Relaxed structures from a DFT study of a Si dangling bond (backed by three O) near the interface of SiO2 on the polar faces of 4H-SiC

They can include metastable forms and reference structures, such as a clean host or a free molecule. Learned potentials proposed many of the starting structures, and made any amorphous part.

A reaction's end (C91FH8O63Si120, net moment 1 μB), relaxed in r2SCAN:
283
Lattice="11.0972 0 0 -0.4268 11.089 0 -0.8096 0.6209 25.9901" pbc="T T T"
C 4.06 4.634 0.501
C 4.932 1.634 0.641
C 3.171 7.625 0.622
C 7.961 1.042 0.73
C 0.972 5.301 0.721
C 6.159 6.864 0.689
C 8.277 9.03 0.699
C 10.851 0.112 0.757
C 1.886 2.382 0.753
C 10.014 3.052 0.778
C 7.033 3.889 0.772
C 9.184 6.067 0.808
C 0.183 8.289 0.797
C 5.304 9.816 0.777
C 2.318 10.559 0.752
Si 3.626 2.899 1.228
Si 2.755 5.853 1.164
Si 6.596 2.175 1.341
Si 5.739 5.132 1.284
Si 7.852 7.321 1.343
Si 4.88 8.084 1.323
Si 1.896 8.817 1.336
Si 7.034 10.322 1.264
Si 1.46 0.661 1.372
Si 0.606 3.579 1.376
Si 8.737 4.318 1.383
Si -0.225 6.585 1.428
Si 9.983 9.5 1.371
Si 4.034 11.042 1.355
Si 9.633 1.365 1.488
C 2.75 5.843 3.121
C 6.594 2.151 3.23
C 3.619 2.898 3.158
C 5.728 5.112 3.188
C 7.875 7.319 3.228
C 4.878 8.072 3.21
C 1.905 8.805 3.226
C 7.033 10.312 3.186
C 4.034 11.036 3.236
C 1.468 0.668 3.254
C 9.601 1.388 3.324
C 0.618 3.609 3.256
C 8.735 4.356 3.257
C -0.222 6.572 3.283
C 10 9.521 3.254
Si 5.309 3.387 3.836
Si 2.34 4.126 3.815
Si 7.437 5.595 3.848
Si 4.448 6.341 3.817
Si 1.496 7.072 3.846
Si 6.591 8.571 3.83
Si 6.17 0.429 3.855
Si 3.184 1.179 3.851
Si 0.21 1.895 3.914
Si 8.298 2.632 3.884
Si 10.445 4.844 3.886
Si 9.581 7.804 3.882
Si 3.607 9.306 3.858
Si 0.619 10.026 3.875
Si 8.726 10.751 3.892
C 5.312 3.381 5.739
C 2.342 4.126 5.73
C 7.441 5.596 5.742
C 4.453 6.343 5.724
C 1.492 7.074 5.744
C 6.589 8.566 5.732
C 6.169 0.418 5.75
C 3.183 1.173 5.756
C 0.2 1.898 5.791
C 8.296 2.632 5.766
C 10.442 4.85 5.766
C 9.584 7.808 5.767
C 3.606 9.304 5.755
C 0.621 10.03 5.771
C 8.723 10.755 5.775
Si 1.48 0.669 6.401
Si 9.578 1.396 6.384
Si 6.585 2.139 6.375
Si 3.612 2.893 6.383
Si 0.639 3.629 6.379
Si 8.727 4.362 6.37
Si 5.728 5.112 6.358
Si 2.761 5.845 6.379
Si -0.217 6.579 6.37
Si 7.864 7.328 6.36
Si 4.883 8.067 6.368
Si 1.906 8.799 6.387
Si 10.009 9.532 6.396
Si 7.014 10.278 6.392
Si 4.036 11.027 6.387
C 8.729 4.36 8.25
C 5.725 5.114 8.243
C -0.214 6.585 8.248
C 7.861 7.335 8.238
C 1.477 0.673 8.292
C 9.576 1.394 8.258
C 6.58 2.13 8.259
C 3.612 2.888 8.284
C 0.642 3.631 8.259
C 2.757 5.844 8.279
C 4.885 8.066 8.265
C 1.905 8.8 8.279
C 10.01 9.538 8.283
C 7.013 10.282 8.286
C 4.033 11.023 8.286
Si 6.991 3.861 8.84
Si 9.161 6.117 8.83
Si 7.872 0.92 8.917
Si 4.881 1.655 8.939
Si 1.908 2.404 8.926
Si 10.037 3.109 8.854
Si 4.032 4.611 8.918
Si 1.05 5.349 8.913
Si 6.162 6.834 8.89
Si 3.186 7.569 8.917
Si 0.196 8.304 8.904
Si 8.295 9.049 8.905
Si 5.307 9.787 8.922
Si 2.329 10.526 8.917
Si -0.666 11.269 8.911
C 10.048 3.098 10.717
C 6.982 3.852 10.692
C 9.159 6.122 10.681
C 7.875 0.926 10.829
C 1.904 2.412 10.834
C 4.035 4.613 10.827
C 1.048 5.347 10.825
C 6.163 6.833 10.789
C 3.189 7.571 10.825
C 0.19 8.299 10.798
C 8.293 9.048 10.803
C 5.307 9.787 10.828
C 2.324 10.527 10.807
C -0.671 11.277 10.805
C 4.877 1.654 10.87
Si 8.729 4.358 11.111
Si 1.469 0.678 11.417
Si 5.768 5.095 11.396
Si -0.261 6.565 11.407
Si 7.879 7.302 11.396
Si 1.893 8.803 11.427
Si 10.01 9.546 11.407
Si 7.017 10.283 11.446
Si 9.584 1.428 11.46
Si 6.603 2.167 11.456
Si 3.598 2.904 11.504
Si 0.601 3.625 11.463
Si 2.761 5.847 11.46
Si 4.897 8.063 11.466
Si 4.019 11.002 11.483
C 8.735 4.342 12.837
C 1.472 0.68 13.276
C 5.811 5.083 13.278
C -0.29 6.538 13.313
C 7.896 7.274 13.296
C 1.874 8.8 13.304
C 10.012 9.562 13.281
C 7.016 10.282 13.337
C 9.58 1.455 13.443
C 6.615 2.179 13.391
C 0.561 3.629 13.421
C 2.779 5.862 13.367
C 4.913 8.058 13.41
C 4.016 10.984 13.406
C 3.578 2.923 13.468
Si 7.631 5.441 13.811
Si 8.351 2.882 13.894
Si 10.191 4.796 13.866
Si 4.549 6.302 13.929
Si 1.417 7.076 13.908
Si 9.59 7.819 13.867
Si 0.614 10.049 13.899
Si 8.723 10.78 13.944
Si 6.164 0.431 13.971
Si 3.159 1.151 13.971
Si 0.222 1.877 14.005
Si 5.342 3.414 13.969
Si 6.653 8.529 13.969
Si 3.554 9.221 14.039
Si 2.244 4.199 14.052
C 8.713 4.41 15.162
H 1.26 7.152 15.356
O 9.522 7.953 15.501
O 0.669 10.216 15.548
O 6.049 0.437 15.589
O 2.956 1.033 15.605
O 5.498 3.622 15.604
O 4.788 6.169 15.56
O 6.968 8.566 15.605
O 8.719 10.522 15.58
O 0.426 1.664 15.668
O 1.998 4.487 15.671
O 3.332 8.953 15.661
Si 8.462 9.011 16.144
Si 1.53 0.551 16.235
H 8.691 4.451 16.248
Si 5.186 4.918 16.525
Si 6.219 0.747 17.149
H 10.389 1.754 17.099
Si 2.4 5.144 17.107
O 2.446 6.761 17.104
Si 3.091 8.253 17.119
O 7.432 1.797 17.32
O 3.883 4.583 17.423
O 6.293 5.28 17.644
O 8.693 8.958 17.72
O 4.872 1.418 17.769
O 4.563 8.175 17.781
O 1.221 11.509 17.837
O 6.108 10.402 17.858
O 9.999 1.529 17.956
O 2.119 9.12 18.084
O 1.495 4.598 18.331
Si 8.592 2.158 18.388
O 8.714 3.78 18.522
Si 5.568 9.089 18.637
O 8.919 6.49 18.709
Si 8.373 7.993 18.967
Si 1.476 10.331 18.95
Si 4.544 2.21 19.151
Si 5.863 5.036 19.247
O 6.753 8.092 19.156
O 2.987 2.617 19.268
O 5.51 3.462 19.388
Si 8.687 5.079 19.492
O 0.054 10.006 19.637
Si 1.879 3.718 19.654
O 8.145 1.455 19.778
O 4.817 9.594 19.955
O 7.21 5.231 20.144
O 0.522 3.012 20.191
O 2.476 10.686 20.197
O 4.936 1.185 20.328
O 9.048 8.588 20.293
O 9.791 4.88 20.646
Si 4.031 10.782 20.693
Si -1.002 9.7 20.822
O 2.438 4.661 20.876
H 5.996 7.566 20.97
Si 8.664 1.174 21.279
Si -0.519 3.615 21.294
O 9.254 10.996 21.303
O 9.519 2.484 21.722
O 1.053 6.711 21.748
F 5.497 7.243 21.685
O -0.224 9.039 22.078
O 7.349 0.93 22.212
Si 1.658 5.263 22.173
O 4.522 10.66 22.231
O 0.412 4.233 22.491
Si 0.198 7.646 22.757
Si 5.622 11.523 23.072
O 9.967 6.804 23.198
O 2.531 5.522 23.51
O 5.218 1.572 23.83
O 1.143 7.92 24.048
O 8.839 4.463 24.092
O 4.097 3.7 24.217
O 9.768 2.035 24.312
O 5.086 5.98 24.325
O 3.938 8.181 24.265
O 6.691 8.249 24.283
O 2.389 10.116 24.33
O 8.71 10.379 24.328
O 6.162 10.655 24.31
O 0 11.237 24.328
O 2.619 1.582 24.362
Si 9.594 5.881 24.466
Si 3.68 5.179 24.604
Si 4.072 2.206 24.747
Si 5.328 7.512 24.801
Si 2.446 8.56 24.762
Si 7.319 9.672 24.837
Si 1.5 11.317 24.9
Si 9.634 11.628 24.883
Si 8.8 3.125 25.04
O 7.448 2.142 25.32
O -0.09 5.666 25.28
O 8.553 6.765 25.35
H 0.995 3.014 25.648
H 6.256 4.498 25.667
H -0.646 8.864 25.692
H 4.463 10.448 25.674

A reaction's end (C91FH8O63Si120, net moment 1 μB), relaxed in r2SCAN:
283
Lattice="11.0972 0 0 -0.4268 11.089 0 -0.8096 0.6209 25.9901" pbc="T T T"
C 4.058 4.636 0.499
C 4.929 1.636 0.642
C 3.167 7.626 0.62
C 7.957 1.042 0.73
C 0.969 5.303 0.721
C 6.155 6.864 0.693
C 8.272 9.028 0.695
C 10.847 0.113 0.756
C 1.882 2.384 0.752
C 10.01 3.053 0.778
C 7.03 3.891 0.771
C 9.18 6.068 0.808
C 0.179 8.29 0.795
C 5.301 9.817 0.777
C 2.314 10.561 0.75
Si 3.623 2.9 1.228
Si 2.751 5.854 1.164
Si 6.593 2.177 1.342
Si 5.735 5.131 1.287
Si 7.85 7.322 1.345
Si 4.874 8.086 1.326
Si 1.892 8.819 1.334
Si 7.03 10.322 1.265
Si 1.456 0.663 1.371
Si 0.602 3.58 1.377
Si 8.734 4.319 1.385
Si -0.229 6.586 1.429
Si 9.979 9.501 1.37
Si 4.031 11.044 1.354
Si 9.63 1.366 1.488
C 2.748 5.844 3.122
C 6.592 2.154 3.23
C 3.617 2.901 3.157
C 5.726 5.113 3.189
C 7.873 7.32 3.228
C 4.876 8.073 3.211
C 1.902 8.806 3.223
C 7.032 10.314 3.187
C 4.032 11.038 3.234
C 1.465 0.671 3.252
C 9.599 1.391 3.324
C 0.615 3.611 3.257
C 8.733 4.358 3.259
C -0.225 6.573 3.283
C 9.996 9.523 3.252
Si 3.182 1.18 3.848
Si 5.308 3.389 3.837
Si 2.336 4.127 3.817
Si 4.447 6.341 3.819
Si 1.493 7.074 3.845
Si 6.59 8.572 3.832
Si 6.168 0.433 3.855
Si 0.207 1.898 3.915
Si 8.296 2.635 3.887
Si 10.442 4.845 3.889
Si 7.436 5.596 3.851
Si 9.579 7.806 3.882
Si 3.604 9.309 3.857
Si 0.617 10.028 3.871
Si 8.724 10.755 3.894
C 6.168 0.424 5.75
C 3.182 1.175 5.75
C 5.311 3.384 5.739
C 2.337 4.126 5.733
C 7.44 5.598 5.745
C 4.453 6.343 5.725
C 1.488 7.075 5.743
C 6.59 8.567 5.733
C 0.198 1.9 5.791
C 8.295 2.636 5.771
C 10.439 4.851 5.77
C 9.582 7.81 5.766
C 3.605 9.307 5.752
C 0.62 10.032 5.764
C 8.724 10.762 5.777
Si 1.481 0.67 6.394
Si 9.579 1.404 6.393
Si 6.584 2.146 6.38
Si 3.611 2.894 6.379
Si 0.632 3.63 6.388
Si 8.725 4.365 6.379
Si 5.73 5.111 6.363
Si 2.758 5.846 6.376
Si -0.223 6.58 6.374
Si 7.866 7.328 6.365
Si 4.882 8.07 6.363
Si 1.904 8.801 6.383
Si 10.011 9.535 6.391
Si 7.013 10.283 6.388
Si 4.035 11.031 6.383
C 7.866 7.335 8.245
C 1.481 0.672 8.281
C 9.579 1.407 8.272
C 6.583 2.141 8.269
C 3.613 2.887 8.276
C 0.633 3.63 8.273
C 8.727 4.365 8.259
C 5.729 5.112 8.252
C 2.754 5.847 8.271
C -0.223 6.583 8.255
C 4.883 8.071 8.255
C 1.903 8.8 8.274
C 10.014 9.54 8.273
C 7.013 10.289 8.277
C 4.035 11.029 8.281
Si 7.873 0.925 8.916
Si 4.886 1.659 8.94
Si 1.911 2.401 8.916
Si 10.02 3.128 8.89
Si 7.005 3.868 8.868
Si 4.026 4.611 8.906
Si 1.049 5.353 8.911
Si 9.157 6.106 8.857
Si 6.159 6.84 8.881
Si 3.186 7.57 8.908
Si 0.195 8.301 8.902
Si 8.298 9.059 8.89
Si 5.308 9.791 8.914
Si 2.333 10.526 8.909
Si -0.66 11.27 8.9
C 6.997 3.865 10.737
C 9.151 6.113 10.723
C 7.88 0.931 10.821
C 1.915 2.403 10.814
C 10.021 3.129 10.778
C 4.021 4.612 10.804
C 1.047 5.347 10.816
C 6.156 6.844 10.77
C 3.189 7.572 10.813
C 0.191 8.29 10.797
C 8.298 9.07 10.775
C 5.309 9.793 10.817
C 2.332 10.525 10.797
C -0.657 11.275 10.786
C 4.891 1.659 10.876
Si 8.709 4.383 11.279
Si 1.48 0.673 11.404
Si 9.595 1.413 11.445
Si 0.624 3.618 11.445
Si 5.739 5.109 11.368
Si 2.756 5.85 11.446
Si -0.258 6.554 11.424
Si 7.871 7.339 11.363
Si 1.896 8.801 11.418
Si 10.016 9.545 11.391
Si 7.019 10.293 11.432
Si 6.62 2.169 11.475
Si 3.604 2.905 11.497
Si 4.894 8.071 11.455
Si 4.025 11.003 11.479
C 8.678 4.407 13.074
C 5.746 5.111 13.222
C 7.874 7.35 13.226
C 1.492 0.668 13.26
C -0.283 6.51 13.342
C 1.879 8.797 13.29
C 10.023 9.543 13.261
C 7.017 10.303 13.319
C 9.617 1.409 13.376
C 6.653 2.179 13.423
C 0.62 3.598 13.352
C 2.764 5.868 13.352
C 4.905 8.071 13.397
C 4.025 10.985 13.4
C 3.605 2.923 13.465
Si 7.462 5.617 13.79
Si 9.582 7.805 13.844
Si 10.301 4.72 13.919
Si 4.513 6.319 13.909
Si 1.418 7.082 13.909
Si 6.643 8.568 13.947
Si 0.622 10.041 13.883
Si 8.739 10.762 13.913
Si 6.168 0.436 13.974
Si 3.173 1.148 13.962
Si 0.243 1.863 13.979
Si 8.446 2.787 13.961
Si 5.372 3.431 13.957
Si 2.263 4.193 14.029
Si 3.55 9.225 14.034
C 9.449 3.731 15.324
H 7.532 5.586 15.272
H 1.278 7.169 15.356
O 4.75 6.173 15.539
O 9.502 7.933 15.474
O 0.677 10.201 15.531
O 6.051 0.418 15.591
O 2.968 1.021 15.594
O 0.441 1.643 15.641
O 5.567 3.659 15.583
O 1.968 4.487 15.642
O 6.966 8.589 15.582
O 3.32 8.942 15.65
O 8.738 10.521 15.551
Si 8.466 9.013 16.124
Si 1.541 0.535 16.217
H 9.431 3.823 16.402
Si 5.181 4.935 16.504
H 10.369 1.722 17.081
Si 2.395 5.121 17.086
O 2.449 6.738 17.1
Si 3.079 8.239 17.111
Si 6.208 0.74 17.152
O 7.431 1.781 17.322
O 3.873 4.532 17.367
O 4.869 1.458 17.739
O 6.24 5.317 17.665
O 8.742 8.961 17.691
O 4.545 8.186 17.77
O 1.227 11.498 17.819
O 6.072 10.408 17.883
O 10.001 1.525 17.954
O 2.087 9.096 18.065
O 1.499 4.571 18.318
Si 8.589 2.142 18.39
O 8.697 3.768 18.53
Si 5.57 9.06 18.643
O 8.941 6.48 18.695
Si 8.386 7.991 18.932
Si 1.477 10.321 18.935
O 6.777 8.065 19.048
Si 4.537 2.21 19.139
Si 5.892 5.02 19.241
O 2.976 2.593 19.281
O 5.463 3.489 19.409
Si 8.693 5.08 19.485
O 0.06 10.021 19.641
Si 1.868 3.7 19.65
O 8.144 1.443 19.779
F 4.762 5.975 19.77
O 4.841 9.544 19.987
O 7.212 5.237 20.133
O 0.505 3.001 20.186
O 2.5 10.671 20.164
O 4.967 1.16 20.282
O 9.049 8.59 20.264
O 9.784 4.872 20.649
Si 4.053 10.762 20.669
Si 10.09 9.695 20.81
O 2.415 4.636 20.881
Si 8.66 1.162 21.28
Si -0.529 3.604 21.294
O 9.249 10.986 21.308
O 9.508 2.476 21.725
O 1.045 6.698 21.749
O -0.23 9.03 22.067
O 7.343 0.928 22.213
Si 1.642 5.246 22.173
O 4.509 10.673 22.222
O 0.396 4.22 22.496
Si 0.193 7.641 22.751
Si 5.614 11.522 23.068
O 9.961 6.803 23.199
O 2.522 5.509 23.508
O 5.216 1.571 23.833
O 1.141 7.92 24.041
O 8.83 4.465 24.094
O 4.107 3.703 24.22
O 9.765 2.037 24.313
O 5.076 5.992 24.306
O 3.935 8.186 24.264
O 6.677 8.246 24.274
O 2.385 10.119 24.329
O 8.703 10.381 24.327
O 6.152 10.65 24.305
O -0.004 11.239 24.327
O 2.616 1.587 24.362
Si 9.588 5.882 24.467
Si 3.674 5.179 24.602
Si 4.07 2.208 24.748
Si 5.319 7.515 24.814
Si 2.439 8.564 24.76
Si 7.312 9.672 24.832
Si 1.495 11.322 24.898
Si 9.629 11.63 24.882
Si 8.796 3.126 25.041
O 7.444 2.143 25.321
O -0.095 5.668 25.281
O 8.546 6.767 25.35
H 0.991 3.018 25.647
H 6.253 4.5 25.666
H -0.651 8.863 25.69
H 4.46 10.448 25.674

A reaction's end (C91FH8O63Si120, net moment 1 μB), relaxed in r2SCAN:
283
Lattice="11.0972 0 0 -0.4268 11.089 0 -0.8096 0.6209 25.9901" pbc="T T T"
C 4.054 4.634 0.506
C 4.93 1.635 0.641
C 3.169 7.626 0.622
C 7.959 1.043 0.731
C 0.965 5.303 0.718
C 6.154 6.864 0.697
C 8.275 9.033 0.703
C 10.849 0.113 0.759
C 1.883 2.383 0.754
C 10.01 3.052 0.78
C 7.029 3.891 0.771
C 9.179 6.069 0.804
C 0.18 8.291 0.797
C 5.302 9.816 0.779
C 2.315 10.561 0.753
Si 3.622 2.898 1.23
Si 2.748 5.854 1.163
Si 6.594 2.177 1.341
Si 5.735 5.132 1.288
Si 7.85 7.324 1.345
Si 4.876 8.085 1.327
Si 1.893 8.819 1.335
Si 7.031 10.324 1.267
Si 1.457 0.662 1.373
Si 0.602 3.581 1.375
Si 8.734 4.32 1.381
Si -0.23 6.586 1.426
Si 9.981 9.502 1.373
Si 4.032 11.043 1.355
Si 9.631 1.367 1.489
C 2.747 5.844 3.12
C 6.592 2.152 3.23
C 3.617 2.898 3.159
C 5.726 5.111 3.191
C 7.873 7.32 3.229
C 4.876 8.072 3.213
C 1.903 8.806 3.226
C 7.031 10.313 3.189
C 4.032 11.036 3.236
C 1.466 0.669 3.255
C 9.6 1.388 3.325
C 0.616 3.61 3.256
C 8.733 4.357 3.256
C -0.225 6.573 3.282
C 9.998 9.522 3.255
Si 5.307 3.387 3.837
Si 2.338 4.126 3.815
Si 7.436 5.595 3.848
Si 4.446 6.341 3.818
Si 1.494 7.072 3.845
Si 6.589 8.571 3.832
Si 6.168 0.43 3.856
Si 3.182 1.179 3.851
Si 0.208 1.896 3.914
Si 8.296 2.633 3.884
Si 10.443 4.845 3.885
Si 9.579 7.805 3.883
Si 3.604 9.307 3.859
Si 0.617 10.027 3.875
Si 8.724 10.752 3.893
C 5.311 3.381 5.74
C 2.341 4.125 5.73
C 7.44 5.596 5.742
C 4.452 6.343 5.725
C 1.491 7.074 5.743
C 6.588 8.566 5.733
C 6.168 0.418 5.75
C 3.182 1.173 5.756
C 0.199 1.897 5.79
C 8.295 2.632 5.766
C 10.441 4.85 5.766
C 9.583 7.808 5.767
C 3.605 9.304 5.756
C 0.62 10.03 5.771
C 8.723 10.755 5.776
Si 1.48 0.669 6.4
Si 9.577 1.396 6.383
Si 6.584 2.138 6.375
Si 3.611 2.893 6.383
Si 0.638 3.629 6.378
Si 8.726 4.361 6.37
Si 5.728 5.111 6.357
Si 2.76 5.844 6.378
Si -0.218 6.579 6.369
Si 7.863 7.328 6.36
Si 4.883 8.067 6.367
Si 1.906 8.798 6.386
Si 10.009 9.532 6.396
Si 7.013 10.278 6.392
Si 4.035 11.026 6.387
C 8.73 4.359 8.249
C 5.726 5.113 8.243
C -0.214 6.583 8.247
C 7.861 7.334 8.238
C 1.478 0.672 8.291
C 9.576 1.393 8.258
C 6.58 2.128 8.259
C 3.612 2.887 8.284
C 0.643 3.63 8.258
C 2.758 5.843 8.279
C 4.885 8.065 8.265
C 1.906 8.798 8.279
C 10.01 9.537 8.282
C 7.013 10.281 8.286
C 4.033 11.022 8.286
Si 6.992 3.86 8.839
Si 9.161 6.116 8.829
Si 7.873 0.919 8.916
Si 4.882 1.653 8.938
Si 1.908 2.403 8.925
Si 10.038 3.108 8.852
Si 4.032 4.61 8.917
Si 1.051 5.348 8.912
Si 6.163 6.833 8.889
Si 3.187 7.567 8.917
Si 0.197 8.303 8.903
Si 8.296 9.047 8.904
Si 5.308 9.785 8.921
Si 2.33 10.524 8.916
Si -0.665 11.268 8.909
C 10.05 3.097 10.716
C 6.984 3.85 10.692
C 9.161 6.121 10.68
C 7.877 0.924 10.829
C 1.906 2.41 10.833
C 4.036 4.611 10.827
C 1.05 5.345 10.824
C 6.165 6.831 10.789
C 3.191 7.569 10.825
C 0.192 8.297 10.796
C 8.295 9.046 10.801
C 5.309 9.785 10.827
C 2.325 10.525 10.807
C -0.669 11.275 10.803
C 4.879 1.651 10.869
Si 8.731 4.356 11.11
Si 1.471 0.676 11.415
Si 5.77 5.094 11.395
Si -0.259 6.563 11.404
Si 7.88 7.301 11.395
Si 1.895 8.801 11.426
Si 10.012 9.544 11.404
Si 7.019 10.28 11.445
Si 9.586 1.427 11.458
Si 6.605 2.164 11.455
Si 3.599 2.902 11.501
Si 0.603 3.623 11.463
Si 2.763 5.845 11.46
Si 4.9 8.062 11.467
Si 4.02 10.999 11.482
C 8.737 4.339 12.835
C 1.475 0.678 13.274
C 5.813 5.08 13.278
C -0.287 6.535 13.309
C 7.899 7.272 13.294
C 1.877 8.797 13.303
C 10.015 9.56 13.276
C 7.02 10.28 13.334
C 9.583 1.454 13.44
C 6.618 2.175 13.391
C 0.565 3.628 13.422
C 2.782 5.859 13.368
C 4.917 8.056 13.412
C 4.018 10.98 13.405
C 3.581 2.92 13.464
Si 7.635 5.439 13.808
Si 8.354 2.879 13.892
Si 10.194 4.794 13.863
Si 4.553 6.3 13.928
Si 1.419 7.073 13.906
Si 9.594 7.816 13.86
Si 0.617 10.046 13.897
Si 8.728 10.779 13.939
Si 6.167 0.425 13.969
Si 3.163 1.147 13.968
Si 0.225 1.875 14.003
Si 5.344 3.41 13.966
Si 6.66 8.528 13.972
Si 3.556 9.217 14.041
Si 2.25 4.194 14.051
C 8.716 4.408 15.16
H 1.258 7.145 15.354
O 9.534 7.95 15.493
O 0.673 10.214 15.546
O 6.053 0.418 15.587
O 2.961 1.031 15.601
O 5.495 3.617 15.602
O 4.793 6.167 15.561
O 6.984 8.567 15.607
O 8.73 10.524 15.574
O 0.431 1.661 15.667
O 2.017 4.472 15.675
O 3.333 8.943 15.662
Si 8.481 9.013 16.14
Si 1.536 0.548 16.233
H 8.695 4.449 16.245
Si 5.19 4.915 16.519
Si 6.215 0.729 17.148
H 10.398 1.734 17.092
Si 2.406 5.135 17.11
O 2.435 6.751 17.102
Si 3.081 8.244 17.12
O 7.439 1.769 17.314
O 3.896 4.592 17.438
O 6.307 5.265 17.638
O 4.877 1.435 17.748
O 8.746 8.965 17.709
O 4.543 8.158 17.797
O 1.234 11.51 17.834
O 6.076 10.39 17.874
O 10.01 1.514 17.952
O 2.099 9.109 18.075
O 1.507 4.578 18.335
Si 8.6 2.137 18.376
O 8.719 3.765 18.49
Si 5.574 9.052 18.648
O 8.942 6.479 18.685
Si 8.392 7.99 18.942
Si 1.482 10.329 18.947
Si 4.559 2.195 19.147
O 6.779 8.053 19.061
Si 5.87 5.024 19.227
O 3.005 2.605 19.286
O 5.517 3.457 19.4
Si 8.726 5.064 19.449
O 0.063 10.022 19.644
Si 1.891 3.704 19.661
O 8.152 1.457 19.775
O 4.844 9.541 19.988
O 7.238 5.202 20.127
O 0.536 2.993 20.196
O 2.505 10.67 20.18
O 4.975 1.151 20.296
O 9.063 8.577 20.273
O 9.805 4.86 20.622
Si 4.058 10.755 20.684
Si -1.002 9.693 20.816
O 2.442 4.655 20.881
Si 8.665 1.166 21.276
Si -0.51 3.598 21.291
O 9.246 10.984 21.3
H 7.194 5.888 21.64
O 9.524 2.475 21.72
O 1.06 6.71 21.742
O -0.218 9.038 22.072
O 7.347 0.938 22.207
Si 1.653 5.26 22.175
O 4.525 10.663 22.232
F 7.209 6.378 22.443
O 0.41 4.228 22.487
Si 0.205 7.646 22.754
Si 5.623 11.531 23.073
O 9.984 6.803 23.196
O 2.521 5.521 23.513
O 5.212 1.585 23.818
O 1.152 7.924 24.042
O 8.841 4.456 24.091
O 4.09 3.705 24.219
O 9.767 2.034 24.314
O 5.065 5.989 24.328
O 3.94 8.191 24.263
O 6.667 8.272 24.299
O 2.392 10.123 24.332
O 8.708 10.381 24.332
O 6.165 10.681 24.319
O -0.002 11.237 24.329
O 2.615 1.587 24.362
Si 9.573 5.888 24.455
Si 3.667 5.181 24.613
Si 4.068 2.21 24.746
Si 5.323 7.514 24.815
Si 2.448 8.567 24.763
Si 7.313 9.684 24.842
Si 1.497 11.321 24.901
Si 9.633 11.628 24.885
Si 8.8 3.126 25.041
O 7.446 2.145 25.322
O -0.11 5.673 25.28
O 8.534 6.769 25.345
H 0.993 3.015 25.648
H 6.252 4.503 25.666
H -0.651 8.865 25.691
H 4.462 10.448 25.677
